Relaxed structures from a DFT study of HfAl2 (P63/mmc)

They can include metastable forms and reference structures, such as a clean host or a free molecule. Learned potentials proposed many of the starting structures, and made any amorphous part.

A crystal (HfAl2), relaxed in rev-vdW-DF2:
{"group": "P6_3/mmc", "cell": {"a": 5.233, "c": 8.679}, "sites": [["Al", "2a", 0, 0, 0], ["Al", "6h", 0.1708, 0.3416, 0.75], ["Hf", "4f", "1/3", "2/3", 0.0642]]}
